Relaxed structures: P42/mnm MgF2(101) on I-4 InPS4(100)

2 cells of MgF2(101) on 1 of InPS4(100), with [10-1] along [010]; the film is strained by +2.6% and −1.2% in the plane and −0.3% along its normal. The learned potential PET-MAD placed the film on the substrate, for up to three pairs of terminations. DFT then relaxed up to 6 Å on each side of the interface, with the rest of the substrate held and the rest of the film rigid, and the same atoms of each slab alone.

The interface (64 F, 7 In, 32 Mg, 7 P and 28 S atoms), relaxed in r2SCAN+rVV10:
138
Lattice="5.6373 0 0 0 9.0581 0 0 0 53.76" pbc="T T F"
S 3.793 7.943 6.563
S 1.341 5.667 6.718
P 2.586 6.724 7.72
In 5.181 8.206 8.566
S 4.073 5.721 8.877
S 1.815 7.907 9.275
S 1.068 3.353 9.378
S 4.233 1.204 9.637
P 5.627 2.244 10.719
In 2.818 4.534 10.721
S 1.331 1.145 11.794
S 4.546 3.345 12.074
S 3.909 7.874 12.195
S 1.47 5.713 12.453
In 0 0 13.544
P 2.819 6.794 13.544
S 4.167 5.713 14.635
S 1.728 7.874 14.893
S 1.091 3.345 15.014
S 4.289 1.184 15.272
P 0 2.265 16.363
In 2.819 4.529 16.363
S 1.349 1.184 17.453
S 4.546 3.345 17.711
S 3.909 7.874 17.833
S 1.47 5.713 18.09
In 0 0 19.181
P 2.819 6.794 19.181
S 4.167 5.713 20.272
S 1.722 7.882 20.532
S 1.094 3.419 20.732
S 4.312 1.242 20.887
P 0.038 2.245 22.052
In 2.881 4.523 22.051
S 1.366 1.147 23.122
S 3.882 7.944 23.142
S 4.576 3.32 23.418
S 1.738 5.666 24.01
In 0.337 8.153 24.338
P 3.186 6.95 24.814
S 4.704 6.249 25.882
S 2.143 8.268 25.986
F 5.516 0.247 27.97
F 2.669 5.088 28.019
F 5.506 4.586 28.111
F 2.654 0.776 28.181
Mg 4.241 5.911 28.74
Mg 1.419 8.47 28.798
Mg 4.288 1.448 28.856
Mg 1.459 3.879 28.853
F 0.262 6.962 29.439
F 3.087 7.436 29.439
F 0.324 2.388 29.534
F 3.15 2.939 29.541
F 1.549 0.13 30.619
F 4.406 0.612 30.605
F 1.567 4.701 30.613
F 4.368 5.199 30.585
Mg 0.377 1.538 31.339
Mg 3.195 3.803 31.331
Mg 0.36 6.092 31.286
Mg 3.188 8.286 31.291
F 1.989 2.432 32.084
F 4.806 2.902 32.08
F 1.987 6.946 32.069
F 4.808 7.434 32.075
F 3.252 0.154 33.078
F 0.437 0.642 33.105
F 3.259 4.693 33.1
F 0.432 5.174 33.081
Mg 2.053 1.533 33.853
Mg 4.871 3.797 33.853
Mg 2.053 6.062 33.853
Mg 4.871 8.326 33.853
F 3.67 2.433 34.61
F 0.854 2.896 34.613
F 3.67 6.963 34.61
F 0.854 7.425 34.613
F 4.963 0.17 35.612
F 2.146 0.631 35.615
F 4.963 4.699 35.612
F 2.146 5.16 35.615
Mg 3.763 1.533 36.371
Mg 0.944 3.797 36.371
Mg 3.763 6.062 36.371
Mg 0.944 8.326 36.371
F 5.38 2.433 37.128
F 2.564 2.896 37.131
F 5.38 6.963 37.128
F 2.564 7.425 37.131
F 1.036 0.17 38.13
F 3.857 0.631 38.133
F 1.036 4.699 38.13
F 3.857 5.16 38.133
Mg 5.473 1.533 38.889
Mg 2.655 3.797 38.889
Mg 5.473 6.062 38.889
Mg 2.655 8.326 38.889
F 1.454 2.433 39.646
F 4.275 2.896 39.649
F 1.454 6.963 39.646
F 4.275 7.425 39.649
F 2.746 0.17 40.648
F 2.746 4.699 40.648
F 5.567 0.631 40.65
F 5.567 5.16 40.65
Mg 1.546 1.533 41.407
Mg 4.365 3.797 41.407
Mg 1.546 6.062 41.407
Mg 4.365 8.326 41.407
F 3.164 2.433 42.163
F 0.348 2.896 42.167
F 3.164 6.963 42.163
F 0.348 7.425 42.167
F 4.44 0.168 43.175
F 1.621 0.633 43.175
F 4.44 4.697 43.175
F 1.621 5.162 43.175
Mg 3.233 1.511 43.935
Mg 0.415 3.819 43.937
Mg 3.233 6.04 43.935
Mg 0.415 8.348 43.937
F 4.84 2.443 44.648
F 2.023 2.885 44.648
F 4.84 6.972 44.648
F 2.023 7.414 44.648
F 0.506 0.176 45.757
F 3.325 0.626 45.758
F 0.506 4.705 45.757
F 3.325 5.155 45.758
Mg 4.973 1.668 46.434
Mg 2.156 3.661 46.432
Mg 4.973 6.197 46.434
Mg 2.156 8.19 46.432
F 0.876 2.465 47.217
F 3.696 2.868 47.219
F 0.876 6.994 47.217
F 3.696 7.397 47.219

The strained slab of P42/mnm MgF2(101) alone (64 F and 32 Mg atoms), relaxed in r2SCAN+rVV10:
96
Lattice="5.6373 0 0 0 9.0581 0 0 0 33.6" pbc="T T F"
F 5.532 0.19 7.214
F 2.712 0.6 7.214
F 5.532 4.72 7.214
F 2.712 5.129 7.214
Mg 4.256 1.39 7.988
Mg 1.438 3.928 7.988
Mg 4.257 5.92 7.988
Mg 1.438 8.457 7.988
F 0.274 2.432 8.667
F 3.091 2.884 8.668
F 0.274 6.96 8.667
F 3.091 7.413 8.668
F 1.578 0.171 9.774
F 4.395 0.618 9.774
F 1.577 4.699 9.774
F 4.395 5.147 9.774
Mg 0.368 1.55 10.485
Mg 3.186 3.767 10.485
Mg 0.368 6.078 10.485
Mg 3.186 8.296 10.485
F 1.977 2.428 11.253
F 4.795 2.888 11.253
F 1.977 6.956 11.253
F 4.795 7.417 11.254
F 3.252 0.155 12.259
F 0.434 0.632 12.259
F 3.252 4.684 12.259
F 0.434 5.161 12.259
Mg 2.047 1.525 13.025
Mg 4.866 3.79 13.024
Mg 2.047 6.054 13.025
Mg 4.866 8.319 13.024
F 3.665 2.426 13.781
F 0.849 2.889 13.784
F 3.665 6.955 13.781
F 0.849 7.418 13.784
F 4.957 0.162 14.783
F 2.141 0.624 14.786
F 4.957 4.691 14.783
F 2.141 5.153 14.786
Mg 3.758 1.525 15.543
Mg 0.939 3.79 15.542
Mg 3.758 6.054 15.543
Mg 0.939 8.319 15.542
F 5.375 2.426 16.299
F 2.559 2.889 16.302
F 5.375 6.955 16.299
F 2.559 7.418 16.302
F 1.03 0.162 17.301
F 3.851 0.624 17.304
F 1.03 4.691 17.301
F 3.851 5.153 17.304
Mg 5.468 1.525 18.061
Mg 2.649 3.79 18.06
Mg 5.468 6.054 18.061
Mg 2.649 8.319 18.06
F 1.448 2.426 18.817
F 4.269 2.889 18.82
F 1.448 6.955 18.817
F 4.269 7.418 18.82
F 2.74 0.162 19.819
F 5.561 0.624 19.822
F 2.74 4.691 19.819
F 5.561 5.153 19.822
Mg 1.541 1.525 20.578
Mg 4.359 3.79 20.578
Mg 1.541 6.054 20.578
Mg 4.359 8.319 20.578
F 3.158 2.426 21.335
F 0.342 2.889 21.338
F 3.158 6.955 21.335
F 0.342 7.418 21.338
F 4.434 0.161 22.346
F 1.616 0.626 22.347
F 4.434 4.69 22.346
F 1.616 5.155 22.347
Mg 3.228 1.503 23.107
Mg 0.409 3.812 23.108
Mg 3.228 6.032 23.107
Mg 0.409 8.341 23.108
F 4.835 2.436 23.82
F 2.017 2.878 23.82
F 4.835 6.965 23.82
F 2.017 7.407 23.82
F 0.501 0.169 24.928
F 3.32 0.619 24.93
F 0.501 4.698 24.928
F 3.32 5.148 24.93
Mg 4.967 1.66 25.606
Mg 2.15 3.654 25.603
Mg 4.967 6.189 25.606
Mg 2.15 8.183 25.603
F 0.87 2.458 26.388
F 3.691 2.861 26.39
F 0.87 6.987 26.388
F 3.691 7.39 26.39
